Relaxed structures from a DFT study of these cases:
- a 2-atom W cluster on hydroxylated α-Al2O3(0001), with 15.3 bridging OH per nm²
- a single W adatom on hydroxylated α-Al2O3(0001), with 15.3 bridging OH per nm²
- a 3-atom W cluster on hydroxylated α-Al2O3(0001), with 15.3 bridging OH per nm²
- a 4-atom W cluster on hydroxylated α-Al2O3(0001), with 15.3 bridging OH per nm²
- a 5-atom W cluster on hydroxylated α-Al2O3(0001), with 15.3 bridging OH per nm²
- a 6-atom W cluster on hydroxylated α-Al2O3(0001), with 15.3 bridging OH per nm²

They can include metastable forms and reference structures, such as a clean host or a free molecule. Learned potentials proposed many of the starting structures, and made any amorphous part.

A slab (Al49H21O84W3), relaxed in r2SCAN+rVV10 with the first 35 atoms held:
157
Lattice="12.5758 0 0 -6.2879 10.891 0 0 0 26" pbc="T T F"
Al 0.001 0 2
Al 8.085 1.556 2
Al 3.594 3.112 2
Al -0.897 4.668 2
Al 7.187 6.224 2
Al 2.696 7.78 2
Al -1.796 9.336 2
O 11.002 0.59 2.137
O 1.299 1.069 2.137
O 3.871 1.453 2.137
O 6.511 2.146 2.137
O 9.383 2.625 2.137
O -0.621 3.009 2.137
O 2.019 3.702 2.137
O 4.892 4.181 2.137
O 7.464 4.565 2.137
O -2.472 5.258 2.137
O 0.401 5.737 2.137
O 2.972 6.121 2.137
O 5.612 6.814 2.137
O -4.091 7.293 2.137
O -1.519 7.677 2.137
O 1.121 8.369 2.137
O 3.994 8.848 2.137
O 6.565 9.233 2.137
O -3.37 9.925 2.137
O -0.498 10.404 2.137
O 2.074 10.788 2.137
Al 5.39 1.038 3.002
Al 0.899 2.594 3.002
Al 8.984 4.149 3.002
Al 4.492 5.705 3.002
Al 0.001 7.261 3.002
Al -4.49 8.817 3.002
Al 3.594 10.373 3.002
Al 2.696 0.519 3.282
Al 10.78 2.074 3.281
Al 6.287 3.631 3.281
Al 1.799 5.187 3.281
Al -2.694 6.744 3.282
Al 5.39 8.298 3.28
Al 0.899 9.854 3.28
O 4.276 0.066 4.28
O 6.789 0.559 4.273
O 9.597 0.936 4.277
O -0.218 1.623 4.283
O 2.296 2.115 4.277
O 5.105 2.489 4.276
O 7.87 3.181 4.284
O 10.381 3.674 4.285
O 0.613 4.042 4.279
O 3.377 4.732 4.278
O 5.894 5.225 4.278
O 8.701 5.601 4.288
O -1.121 6.286 4.286
O 1.397 6.782 4.276
O 4.207 7.155 4.275
O 6.974 7.844 4.281
O -3.092 8.338 4.28
O -0.283 8.711 4.276
O 2.48 9.4 4.278
O 4.992 9.895 4.275
O -4.774 10.267 4.278
Al 8.081 1.554 5.141
Al -0.893 4.665 5.146
Al 7.186 6.224 5.149
Al 3.594 3.11 5.154
Al 2.696 7.778 5.154
Al -1.792 9.338 5.154
Al -6.285 10.887 5.151
Al 5.388 1.04 5.615
Al 0.898 2.591 5.614
Al 8.975 4.15 5.622
Al 4.484 5.705 5.609
Al 0.005 7.267 5.611
Al -4.491 8.819 5.615
Al 3.59 10.366 5.607
O 8.362 0.12 6.454
O 11.185 0.472 6.461
O 1.112 0.959 6.463
O 3.867 1.678 6.464
O 6.699 2.042 6.456
O 9.204 2.526 6.476
O -0.632 3.234 6.475
O 2.199 3.591 6.465
O 4.702 4.075 6.459
O 7.466 4.792 6.488
O -2.312 5.135 6.519
O 0.216 5.627 6.454
O 2.968 6.346 6.458
O 5.794 6.704 6.453
O 8.304 7.186 6.481
O -1.514 7.909 6.456
O 1.306 8.259 6.466
O 3.806 8.741 6.459
O 6.561 9.454 6.459
O -3.182 9.812 6.47
O -0.679 10.302 6.466
Al 2.698 0.517 7.395
Al 10.783 2.043 7.374
Al 6.269 3.631 7.394
Al 1.813 5.191 7.398
Al -2.672 6.775 7.37
Al 5.379 8.302 7.39
Al 0.904 9.851 7.407
Al 12.56 0.007 7.724
Al 8.082 1.551 7.695
Al 3.564 3.13 7.728
Al -0.882 4.701 7.708
Al 7.123 6.238 7.711
Al 2.674 7.802 7.73
Al -1.806 9.376 7.732
O 6.941 0.452 8.591
O 9.616 1.128 8.574
O -0.395 1.548 8.605
O 2.423 2.001 8.595
H 0.396 2.116 8.608
O 5.096 2.667 8.587
O 7.683 3.089 8.585
O 0.635 4.225 8.57
O 3.172 4.656 8.617
O 6.031 5.104 8.604
O -1.331 6.206 8.59
O 1.538 6.674 8.597
O 4.216 7.322 8.556
O 6.752 7.774 8.609
O -2.916 8.23 8.625
H 7.475 8.423 8.629
O -0.274 8.884 8.573
O 2.274 9.322 8.621
O 5.126 9.787 8.59
O -4.765 10.42 8.561
O -2.223 10.889 8.624
H 4.805 0.627 8.675
O -1.932 3.532 8.729
H 3.935 5.257 8.657
O 8.645 5.901 8.719
H -0.587 6.824 8.692
H 3.021 9.941 8.675
H -1.32 3.116 9.361
H 8.632 6.595 9.4
H 7.248 0.254 9.482
H 9.669 1.416 9.496
H 2.759 1.753 9.46
H 5.208 2.939 9.508
H 7.286 2.872 9.466
H 0.768 4.463 9.489
H 6.329 4.897 9.51
H 1.871 6.417 9.46
H 4.408 7.498 9.477
H -2.507 7.965 9.457
H -0.098 9.112 9.487
H 5.431 9.54 9.466
H -4.582 10.615 9.48
W 9.161 4.331 10.15
W 7.842 3.321 11.794
W 9.524 4.8 12.294

A slab (Al49H21O84W3), relaxed in r2SCAN+rVV10 with the first 35 atoms held:
157
Lattice="12.5758 0 0 -6.2879 10.891 0 0 0 26" pbc="T T F"
Al 0.001 0 2
Al 8.085 1.556 2
Al 3.594 3.112 2
Al -0.897 4.668 2
Al 7.187 6.224 2
Al 2.696 7.78 2
Al -1.796 9.336 2
O 11.002 0.59 2.137
O 1.299 1.069 2.137
O 3.871 1.453 2.137
O 6.511 2.146 2.137
O 9.383 2.625 2.137
O -0.621 3.009 2.137
O 2.019 3.702 2.137
O 4.892 4.181 2.137
O 7.464 4.565 2.137
O -2.472 5.258 2.137
O 0.401 5.737 2.137
O 2.972 6.121 2.137
O 5.612 6.814 2.137
O -4.091 7.293 2.137
O -1.519 7.677 2.137
O 1.121 8.369 2.137
O 3.994 8.848 2.137
O 6.565 9.233 2.137
O -3.37 9.925 2.137
O -0.498 10.404 2.137
O 2.074 10.788 2.137
Al 5.39 1.038 3.002
Al 0.899 2.594 3.002
Al 8.984 4.149 3.002
Al 4.492 5.705 3.002
Al 0.001 7.261 3.002
Al -4.49 8.817 3.002
Al 3.594 10.373 3.002
Al 2.696 0.521 3.281
Al 10.779 2.075 3.281
Al 6.289 3.63 3.281
Al 1.798 5.187 3.283
Al -2.692 6.742 3.278
Al 5.389 8.298 3.28
Al 0.899 9.854 3.281
O 4.277 0.066 4.277
O 6.79 0.558 4.276
O 9.598 0.931 4.279
O -0.216 1.623 4.282
O 2.297 2.115 4.28
O 5.106 2.49 4.277
O 7.871 3.175 4.276
O 10.383 3.67 4.278
O 0.615 4.045 4.284
O 3.377 4.734 4.282
O 5.887 5.232 4.276
O 8.703 5.602 4.276
O -1.111 6.287 4.28
O 1.398 6.78 4.283
O 4.209 7.157 4.284
O 6.967 7.848 4.275
O -3.092 8.339 4.274
O -0.282 8.71 4.278
O 2.48 9.399 4.281
O 4.994 9.893 4.283
O -4.781 10.268 4.282
Al 7.188 6.225 5.134
Al -1.793 9.335 5.146
Al -0.003 0.004 5.153
Al 8.084 1.554 5.151
Al 3.597 3.113 5.155
Al -0.897 4.665 5.152
Al 2.693 7.775 5.157
Al 5.39 1.037 5.612
Al 0.899 2.594 5.616
Al 8.982 4.146 5.612
Al 4.491 5.707 5.619
Al 0.002 7.259 5.616
Al -4.492 8.827 5.6
Al 3.587 10.373 5.611
O 7.447 4.777 6.43
O 8.285 7.195 6.443
O -3.182 9.823 6.447
O 8.362 0.118 6.465
O 11.188 0.474 6.468
O 1.113 0.957 6.468
O 3.872 1.678 6.463
O 6.694 2.029 6.462
O 9.202 2.519 6.465
O -0.622 3.228 6.471
O 2.202 3.589 6.472
O 4.706 4.077 6.467
O -2.272 5.144 6.461
O 0.211 5.636 6.489
O 2.971 6.344 6.471
O 5.807 6.717 6.481
O -1.519 7.89 6.46
O 1.307 8.252 6.472
O 3.801 8.74 6.466
O 6.568 9.439 6.49
O -0.678 10.292 6.461
Al 2.706 0.515 7.384
Al 10.777 2.069 7.394
Al 6.286 3.623 7.403
Al 1.804 5.184 7.405
Al -2.708 6.747 7.355
Al 5.361 8.297 7.377
Al 0.904 9.845 7.399
Al 12.56 0.023 7.728
Al 8.06 1.568 7.72
Al 3.572 3.129 7.728
Al -0.911 4.678 7.724
Al 7.198 6.195 7.688
Al 2.671 7.793 7.739
Al -1.8 9.363 7.714
O 8.742 5.766 8.492
O -2.959 8.252 8.526
H 7.557 8.437 8.498
O 6.929 0.436 8.597
O 9.601 1.107 8.578
O -0.423 1.538 8.63
O 2.441 1.992 8.604
O 5.107 2.661 8.578
O 7.645 3.077 8.612
O -2.035 3.559 8.639
O 0.624 4.211 8.578
O 3.174 4.649 8.629
O 6.053 5.125 8.59
O 1.554 6.663 8.626
O 4.237 7.332 8.566
O -0.276 8.863 8.567
O 2.274 9.319 8.627
O 5.139 9.772 8.579
H 3.016 9.946 8.648
O -4.767 10.426 8.582
O -2.217 10.877 8.616
H 4.817 0.61 8.657
H 0.332 2.152 8.657
H 8.377 3.704 8.703
H 3.939 5.248 8.655
O -1.362 6.17 8.705
O 6.86 7.77 8.709
H -0.636 6.816 8.791
H 2.823 1.731 9.447
H 7.274 0.182 9.456
H 9.727 1.403 9.481
H 5.294 2.935 9.477
H -1.626 3.251 9.454
H 0.789 4.437 9.493
H 6.393 4.967 9.487
H 1.923 6.391 9.47
H 4.417 7.432 9.503
H -2.832 8.086 9.487
H -0.136 9.097 9.485
H 5.311 9.59 9.503
H -4.596 10.724 9.476
W -3.3 5.915 10.358
W 7.59 7.533 10.806
H 9.576 5.141 12.031
W 7.637 5.661 11.997

A slab (Al49H21O84W3, net moment 2 μB), relaxed in PBEsol with the first 35 atoms held:
157
Lattice="12.5758 0 0 -6.2879 10.891 0 0 0 26" pbc="T T F"
Al 0.001 0 2
Al 8.085 1.556 2
Al 3.594 3.112 2
Al -0.897 4.668 2
Al 7.187 6.224 2
Al 2.696 7.78 2
Al -1.796 9.336 2
O 11.002 0.59 2.137
O 1.299 1.069 2.137
O 3.871 1.453 2.137
O 6.511 2.146 2.137
O 9.383 2.625 2.137
O -0.621 3.009 2.137
O 2.019 3.702 2.137
O 4.892 4.181 2.137
O 7.464 4.565 2.137
O -2.472 5.258 2.137
O 0.401 5.737 2.137
O 2.972 6.121 2.137
O 5.612 6.814 2.137
O -4.091 7.293 2.137
O -1.519 7.677 2.137
O 1.121 8.369 2.137
O 3.994 8.848 2.137
O 6.565 9.233 2.137
O -3.37 9.925 2.137
O -0.498 10.404 2.137
O 2.074 10.788 2.137
Al 5.39 1.038 3.002
Al 0.899 2.594 3.002
Al 8.984 4.149 3.002
Al 4.492 5.705 3.002
Al 0.001 7.261 3.002
Al -4.49 8.817 3.002
Al 3.594 10.373 3.002
Al 2.695 0.516 3.291
Al 10.779 2.074 3.294
Al 6.293 3.631 3.291
Al 1.796 5.19 3.291
Al -2.694 6.742 3.293
Al 5.391 8.299 3.295
Al 0.9 9.854 3.294
O 4.274 0.068 4.293
O 6.787 0.557 4.289
O 9.604 0.931 4.292
O -0.217 1.621 4.289
O 2.294 2.114 4.284
O 5.109 2.49 4.285
O 7.87 3.177 4.29
O 10.381 3.667 4.284
O 0.618 4.043 4.29
O 3.378 4.738 4.285
O 5.891 5.225 4.287
O 8.704 5.599 4.287
O -1.116 6.293 4.287
O 1.401 6.781 4.29
O 4.21 7.155 4.293
O 6.97 7.844 4.291
O -3.093 8.337 4.288
O -0.28 8.714 4.29
O 2.479 9.403 4.292
O 4.991 9.892 4.294
O -4.772 10.266 4.289
Al 3.594 3.112 5.134
Al 8.091 1.553 5.168
Al -0.904 4.667 5.164
Al 7.196 6.218 5.168
Al 2.695 7.783 5.172
Al -1.795 9.332 5.171
Al -6.286 10.89 5.168
Al 5.394 1.035 5.622
Al 0.887 2.598 5.619
Al 8.988 4.144 5.629
Al 4.498 5.713 5.615
Al -0.007 7.268 5.624
Al -4.495 8.807 5.624
Al 3.593 10.372 5.637
O 8.356 0.117 6.484
O 11.191 0.478 6.509
O 1.109 0.963 6.474
O 3.859 1.677 6.469
O 6.697 2.037 6.479
O 9.204 2.514 6.492
O -0.631 3.223 6.477
O 2.228 3.614 6.474
O 4.721 4.081 6.479
O 7.469 4.788 6.48
O -2.281 5.139 6.485
O 0.208 5.627 6.464
O 2.977 6.334 6.493
O 5.803 6.696 6.487
O 8.307 7.181 6.487
O -1.521 7.907 6.485
O 1.306 8.254 6.49
O 3.808 8.733 6.493
O 6.564 9.45 6.483
O -3.191 9.81 6.489
O -0.694 10.302 6.495
Al 2.676 0.504 7.379
Al 10.779 2.071 7.447
Al 6.319 3.63 7.42
Al 1.771 5.209 7.377
Al -2.676 6.734 7.419
Al 5.396 8.278 7.418
Al 0.896 9.851 7.426
Al 3.635 3.135 7.683
Al 8.057 1.573 7.753
Al -0.899 4.667 7.753
Al 7.181 6.238 7.758
Al 2.67 7.799 7.771
Al -1.83 9.37 7.768
Al 6.259 10.877 7.759
H 1.524 2.586 8.486
O 0.691 4.159 8.533
O 6.909 0.447 8.627
H 4.821 0.657 8.65
O 9.582 1.079 8.612
O 2.384 2.065 8.581
O 5.125 2.623 8.569
O 6.028 5.107 8.628
H 4.002 5.367 8.601
O 8.724 5.745 8.596
O -1.298 6.201 8.646
O 1.52 6.649 8.608
O 4.216 7.273 8.602
O -2.948 8.22 8.647
O -0.289 8.882 8.609
O 5.13 9.732 8.646
O -4.762 10.441 8.6
O 4.037 0.051 8.657
O -0.443 1.49 8.65
O 7.673 3.107 8.651
O -2.032 3.551 8.657
H 8.433 3.736 8.673
O 3.263 4.693 8.703
H -0.528 6.819 8.667
O 6.774 7.76 8.661
H 7.541 8.381 8.687
O 2.266 9.323 8.668
H 3.022 9.958 8.697
H 7.277 0.184 9.486
H 9.733 1.36 9.525
H -0.029 1.869 9.458
H 5.202 2.813 9.534
H -1.676 3.36 9.542
H 0.878 4.257 9.524
H 6.356 4.797 9.49
H 8.888 5.999 9.515
H 1.714 6.355 9.522
H 4.375 7.553 9.516
H -2.538 7.923 9.477
H -0.102 9.127 9.526
H 5.547 9.439 9.473
H -4.627 10.725 9.526
W 2.859 1.985 10.659
W 3.232 4.235 10.854
W 1.343 3.321 11.747

A slab (Al49H21O84W3, net moment 2 μB), relaxed in rev-vdW-DF2 with the first 35 atoms held:
157
Lattice="12.5758 0 0 -6.2879 10.891 0 0 0 26" pbc="T T F"
Al 0.001 0 2
Al 8.085 1.556 2
Al 3.594 3.112 2
Al -0.897 4.668 2
Al 7.187 6.224 2
Al 2.696 7.78 2
Al -1.796 9.336 2
O 11.002 0.59 2.137
O 1.299 1.069 2.137
O 3.871 1.453 2.137
O 6.511 2.146 2.137
O 9.383 2.625 2.137
O -0.621 3.009 2.137
O 2.019 3.702 2.137
O 4.892 4.181 2.137
O 7.464 4.565 2.137
O -2.472 5.258 2.137
O 0.401 5.737 2.137
O 2.972 6.121 2.137
O 5.612 6.814 2.137
O -4.091 7.293 2.137
O -1.519 7.677 2.137
O 1.121 8.369 2.137
O 3.994 8.848 2.137
O 6.565 9.233 2.137
O -3.37 9.925 2.137
O -0.498 10.404 2.137
O 2.074 10.788 2.137
Al 5.39 1.038 3.002
Al 0.899 2.594 3.002
Al 8.984 4.149 3.002
Al 4.492 5.705 3.002
Al 0.001 7.261 3.002
Al -4.49 8.817 3.002
Al 3.594 10.373 3.002
Al 2.695 0.516 3.299
Al 10.779 2.075 3.302
Al 6.292 3.631 3.299
Al 1.795 5.19 3.299
Al -2.694 6.742 3.301
Al 5.391 8.299 3.304
Al 0.9 9.854 3.302
O 4.273 0.067 4.302
O 6.789 0.557 4.298
O 9.602 0.933 4.303
O -0.218 1.621 4.299
O 2.296 2.115 4.294
O 5.108 2.491 4.295
O 7.868 3.176 4.3
O 10.381 3.668 4.294
O 0.616 4.045 4.299
O 3.376 4.737 4.296
O 5.891 5.224 4.298
O 8.702 5.6 4.296
O -1.118 6.292 4.295
O 1.402 6.782 4.299
O 4.208 7.157 4.303
O 6.969 7.842 4.301
O -3.093 8.336 4.297
O -0.282 8.715 4.3
O 2.478 9.402 4.302
O 4.992 9.892 4.303
O -4.773 10.267 4.297
Al 8.089 1.554 5.183
Al 3.593 3.112 5.153
Al -0.904 4.668 5.179
Al 7.193 6.218 5.183
Al 2.693 7.784 5.187
Al -1.796 9.332 5.184
Al -6.285 10.89 5.18
Al 5.393 1.034 5.639
Al 0.886 2.598 5.637
Al 8.986 4.145 5.645
Al 4.495 5.712 5.633
Al -0.007 7.269 5.639
Al -4.496 8.806 5.64
Al 3.593 10.373 5.652
O 8.357 0.117 6.507
O 11.191 0.481 6.528
O 1.115 0.962 6.494
O 3.858 1.675 6.492
O 6.696 2.037 6.498
O 9.204 2.516 6.512
O -0.633 3.225 6.495
O 2.219 3.612 6.501
O 4.714 4.08 6.503
O 7.464 4.785 6.501
O -2.286 5.143 6.504
O 0.208 5.631 6.483
O 2.974 6.333 6.516
O 5.798 6.697 6.508
O 8.306 7.181 6.507
O -1.523 7.903 6.506
O 1.306 8.258 6.508
O 3.81 8.736 6.514
O 6.561 9.448 6.502
O -3.19 9.81 6.505
O -0.69 10.301 6.513
Al 2.684 0.499 7.407
Al 6.311 3.627 7.445
Al 1.767 5.21 7.41
Al -2.682 6.734 7.446
Al 5.394 8.28 7.446
Al 10.779 2.075 7.468
Al 0.897 9.852 7.452
Al 3.619 3.132 7.717
Al 8.059 1.573 7.779
Al -0.902 4.672 7.778
Al 7.176 6.237 7.784
Al 2.672 7.801 7.796
Al -1.826 9.364 7.791
Al 6.263 10.877 7.779
H 1.5 2.487 8.539
O 9.588 1.088 8.647
O -0.4 1.52 8.644
O 2.393 2.048 8.635
O 5.117 2.627 8.597
O 0.676 4.184 8.567
H 4 5.344 8.635
O 8.718 5.747 8.628
O 1.519 6.661 8.636
O 4.215 7.284 8.635
O -0.286 8.879 8.638
O -4.761 10.434 8.623
O 4.046 0.036 8.681
O 6.905 0.452 8.654
H 4.827 0.638 8.689
O 7.668 3.102 8.682
O -2.04 3.557 8.68
H 8.424 3.731 8.716
O 3.255 4.685 8.737
O 6.02 5.11 8.654
O -1.305 6.202 8.677
H -0.542 6.822 8.711
O 6.773 7.759 8.69
O -2.957 8.226 8.671
H 7.538 8.376 8.725
O 2.268 9.323 8.698
O 5.129 9.749 8.676
H 3.022 9.955 8.741
H 7.229 0.213 9.537
H -0.141 1.803 9.545
H 6.322 4.827 9.535
H -2.593 7.957 9.529
H 5.508 9.472 9.526
H 9.712 1.359 9.568
H 5.23 2.798 9.557
H -1.727 3.395 9.585
H 0.844 4.279 9.552
H 8.881 5.977 9.553
H 1.692 6.397 9.561
H 4.37 7.541 9.556
H -0.105 9.099 9.562
H -4.611 10.67 9.556
W 2.842 1.997 10.765
W 3.218 4.258 10.938
W 1.32 3.347 11.852

A slab (Al49H21O84W3), relaxed in PBEsol with the first 35 atoms held:
157
Lattice="12.5758 0 0 -6.2879 10.891 0 0 0 26" pbc="T T F"
Al 0.001 0 2
Al 8.085 1.556 2
Al 3.594 3.112 2
Al -0.897 4.668 2
Al 7.187 6.224 2
Al 2.696 7.78 2
Al -1.796 9.336 2
O 11.002 0.59 2.137
O 1.299 1.069 2.137
O 3.871 1.453 2.137
O 6.511 2.146 2.137
O 9.383 2.625 2.137
O -0.621 3.009 2.137
O 2.019 3.702 2.137
O 4.892 4.181 2.137
O 7.464 4.565 2.137
O -2.472 5.258 2.137
O 0.401 5.737 2.137
O 2.972 6.121 2.137
O 5.612 6.814 2.137
O -4.091 7.293 2.137
O -1.519 7.677 2.137
O 1.121 8.369 2.137
O 3.994 8.848 2.137
O 6.565 9.233 2.137
O -3.37 9.925 2.137
O -0.498 10.404 2.137
O 2.074 10.788 2.137
Al 5.39 1.038 3.002
Al 0.899 2.594 3.002
Al 8.984 4.149 3.002
Al 4.492 5.705 3.002
Al 0.001 7.261 3.002
Al -4.49 8.817 3.002
Al 3.594 10.373 3.002
Al 2.694 0.519 3.291
Al 10.778 2.073 3.294
Al 6.291 3.632 3.292
Al 1.798 5.189 3.293
Al -2.694 6.742 3.293
Al 5.39 8.299 3.294
Al 0.9 9.853 3.293
O 4.273 0.071 4.287
O 6.785 0.556 4.283
O 9.597 0.93 4.29
O -0.217 1.624 4.293
O 2.296 2.115 4.293
O 5.105 2.489 4.284
O 7.869 3.182 4.284
O 10.383 3.667 4.288
O 0.618 4.044 4.295
O 3.374 4.736 4.292
O 5.892 5.229 4.287
O 8.706 5.601 4.286
O -1.111 6.287 4.294
O 1.398 6.777 4.292
O 4.21 7.157 4.287
O 6.972 7.85 4.291
O -3.092 8.337 4.284
O -0.28 8.706 4.286
O 2.474 9.401 4.292
O 4.987 9.891 4.286
O -4.773 10.274 4.292
Al -1.791 9.333 5.148
Al 8.083 1.556 5.166
Al 3.597 3.116 5.159
Al -0.902 4.663 5.167
Al 7.195 6.226 5.168
Al 2.697 7.78 5.17
Al 6.278 10.886 5.167
Al 5.398 1.035 5.614
Al 0.892 2.604 5.62
Al 8.982 4.149 5.622
Al 4.5 5.718 5.623
Al 0.001 7.251 5.63
Al -4.495 8.815 5.626
Al 3.578 10.372 5.634
O 8.337 0.117 6.487
O 11.185 0.474 6.487
O 1.111 0.988 6.498
O 3.871 1.683 6.489
O 6.693 2.053 6.457
O 9.187 2.512 6.474
O -0.625 3.223 6.497
O 2.209 3.583 6.508
O 4.721 4.078 6.473
O 7.472 4.801 6.476
O -2.283 5.141 6.486
O 0.225 5.612 6.5
O 2.978 6.348 6.479
O 5.802 6.713 6.485
O 8.308 7.189 6.486
O -1.527 7.881 6.484
O 1.298 8.247 6.496
O 3.808 8.744 6.487
O 6.568 9.47 6.481
O -3.177 9.821 6.469
O -0.689 10.28 6.468
Al 2.687 0.522 7.348
Al 10.738 2.052 7.411
Al 6.322 3.648 7.409
Al 1.823 5.191 7.401
Al -2.694 6.722 7.442
Al 5.395 8.31 7.422
Al 0.893 9.838 7.45
Al 3.646 3.165 7.744
Al -0.918 4.671 7.747
Al -1.814 9.302 7.714
Al -0.011 0.036 7.768
Al 8.03 1.567 7.754
Al 7.166 6.257 7.757
Al 2.672 7.805 7.759
H 5.072 0.523 8.405
O 4.189 0.051 8.564
O 6.832 0.462 8.562
O 9.567 1.061 8.582
O 5.163 2.667 8.588
O 7.677 3.111 8.64
O 10.491 3.555 8.616
O 3.184 4.672 8.642
O 6.028 5.123 8.622
O 8.706 5.762 8.608
O 1.538 6.638 8.639
O 4.218 7.32 8.605
O -2.979 8.245 8.616
O -0.301 8.872 8.624
O -4.718 10.494 8.574
O -0.489 1.544 8.673
H 0.09 2.333 8.717
H 8.459 3.713 8.662
O 0.636 4.112 8.651
H 3.94 5.308 8.687
O -1.307 6.189 8.664
H -0.57 6.843 8.71
O 6.775 7.788 8.653
H 7.554 8.394 8.659
O 2.256 9.32 8.655
O 5.161 9.788 8.656
H 2.982 9.985 8.702
O 2.588 2.029 8.763
H 1.758 2.531 8.916
H 9.733 1.256 9.515
H 5.36 2.793 9.541
H -1.794 3.289 9.501
H 0.74 4.527 9.524
H 6.379 4.814 9.473
H 8.875 6.033 9.521
H 1.964 6.366 9.469
H 4.378 7.608 9.514
H -2.728 8.135 9.55
H -0.193 9.199 9.537
H 5.578 9.492 9.482
H -4.522 10.588 9.543
H 6.752 0.424 9.553
W 3.71 0.918 10.444
W 5.493 0.939 11.947
W -2.743 10.635 12.319

A slab (Al49H21O84W3), relaxed in rev-vdW-DF2 with the first 35 atoms held:
157
Lattice="12.5758 0 0 -6.2879 10.891 0 0 0 26" pbc="T T F"
Al 0.001 0 2
Al 8.085 1.556 2
Al 3.594 3.112 2
Al -0.897 4.668 2
Al 7.187 6.224 2
Al 2.696 7.78 2
Al -1.796 9.336 2
O 11.002 0.59 2.137
O 1.299 1.069 2.137
O 3.871 1.453 2.137
O 6.511 2.146 2.137
O 9.383 2.625 2.137
O -0.621 3.009 2.137
O 2.019 3.702 2.137
O 4.892 4.181 2.137
O 7.464 4.565 2.137
O -2.472 5.258 2.137
O 0.401 5.737 2.137
O 2.972 6.121 2.137
O 5.612 6.814 2.137
O -4.091 7.293 2.137
O -1.519 7.677 2.137
O 1.121 8.369 2.137
O 3.994 8.848 2.137
O 6.565 9.233 2.137
O -3.37 9.925 2.137
O -0.498 10.404 2.137
O 2.074 10.788 2.137
Al 5.39 1.038 3.002
Al 0.899 2.594 3.002
Al 8.984 4.149 3.002
Al 4.492 5.705 3.002
Al 0.001 7.261 3.002
Al -4.49 8.817 3.002
Al 3.594 10.373 3.002
Al 2.694 0.52 3.299
Al 10.778 2.073 3.301
Al 6.291 3.632 3.3
Al 1.798 5.189 3.301
Al -2.694 6.742 3.301
Al 5.39 8.299 3.302
Al 0.9 9.853 3.301
O 4.272 0.07 4.297
O 6.787 0.556 4.293
O 9.597 0.932 4.298
O -0.218 1.623 4.303
O 2.298 2.115 4.303
O 5.104 2.49 4.295
O 7.869 3.181 4.294
O 10.385 3.667 4.298
O 0.617 4.045 4.306
O 3.373 4.734 4.302
O 5.893 5.228 4.297
O 8.705 5.603 4.296
O -1.113 6.287 4.305
O 1.399 6.777 4.302
O 4.209 7.158 4.298
O 6.971 7.848 4.3
O -3.09 8.338 4.295
O -0.281 8.709 4.296
O 2.474 9.399 4.302
O 4.989 9.891 4.295
O -4.774 10.275 4.301
Al 8.084 1.556 5.179
Al 3.597 3.116 5.175
Al -0.902 4.665 5.183
Al 7.194 6.225 5.183
Al 2.696 7.779 5.184
Al -1.791 9.334 5.165
Al 6.278 10.886 5.18
Al 5.398 1.035 5.63
Al 0.891 2.604 5.637
Al 8.983 4.15 5.639
Al 4.499 5.716 5.639
Al 0.001 7.252 5.647
Al -4.496 8.815 5.642
Al 3.579 10.372 5.649
O 8.341 0.115 6.505
O 11.184 0.477 6.506
O 1.111 0.987 6.517
O 3.872 1.679 6.511
O 6.694 2.051 6.478
O 9.191 2.514 6.494
O -0.625 3.222 6.52
O 2.206 3.583 6.53
O 4.72 4.077 6.493
O 7.471 4.798 6.497
O -2.284 5.144 6.507
O 0.227 5.615 6.521
O 2.977 6.345 6.501
O 5.8 6.713 6.505
O 8.309 7.189 6.507
O -1.527 7.882 6.506
O 1.298 8.25 6.515
O 3.809 8.743 6.507
O 6.565 9.466 6.499
O -3.179 9.822 6.492
O -0.688 10.284 6.491
Al 2.686 0.522 7.378
Al 10.741 2.054 7.438
Al 6.321 3.647 7.432
Al 1.823 5.189 7.431
Al 5.395 8.308 7.448
Al -2.693 6.725 7.467
Al 0.896 9.84 7.471
Al -1.812 9.306 7.744
Al -0.016 0.032 7.789
Al 8.035 1.567 7.778
Al 3.643 3.157 7.772
Al -0.916 4.672 7.775
Al 7.167 6.256 7.784
Al 2.674 7.804 7.785
H 5.041 0.54 8.458
O 4.178 0.048 8.61
O 6.846 0.461 8.596
O 9.568 1.067 8.615
O 5.167 2.664 8.609
O 10.493 3.558 8.645
O 8.707 5.766 8.639
O 4.217 7.318 8.634
O -2.976 8.25 8.648
O -4.727 10.484 8.597
O -0.488 1.533 8.706
O 7.678 3.109 8.669
H 8.454 3.712 8.703
O 0.634 4.123 8.687
O 3.186 4.664 8.675
O 6.025 5.126 8.651
H 3.939 5.298 8.731
O -1.307 6.189 8.696
O 1.535 6.645 8.666
O 6.774 7.784 8.684
H 7.547 8.392 8.706
O -0.296 8.873 8.65
O 2.26 9.319 8.688
O 5.149 9.79 8.677
H 2.99 9.974 8.745
O 2.587 2.021 8.794
H 0.098 2.309 8.775
H -0.57 6.839 8.75
H 1.765 2.526 8.961
H -1.823 3.318 9.547
H 6.355 4.842 9.519
H 1.921 6.401 9.522
H 5.523 9.524 9.533
H 6.818 0.394 9.581
H 9.728 1.257 9.55
H 5.361 2.803 9.556
H 0.73 4.529 9.565
H 8.869 6.023 9.558
H 4.381 7.58 9.551
H -2.74 8.135 9.585
H -0.183 9.17 9.571
H -4.561 10.556 9.568
W 3.68 0.861 10.548
W 5.434 0.814 12.066
W -2.823 10.471 12.365
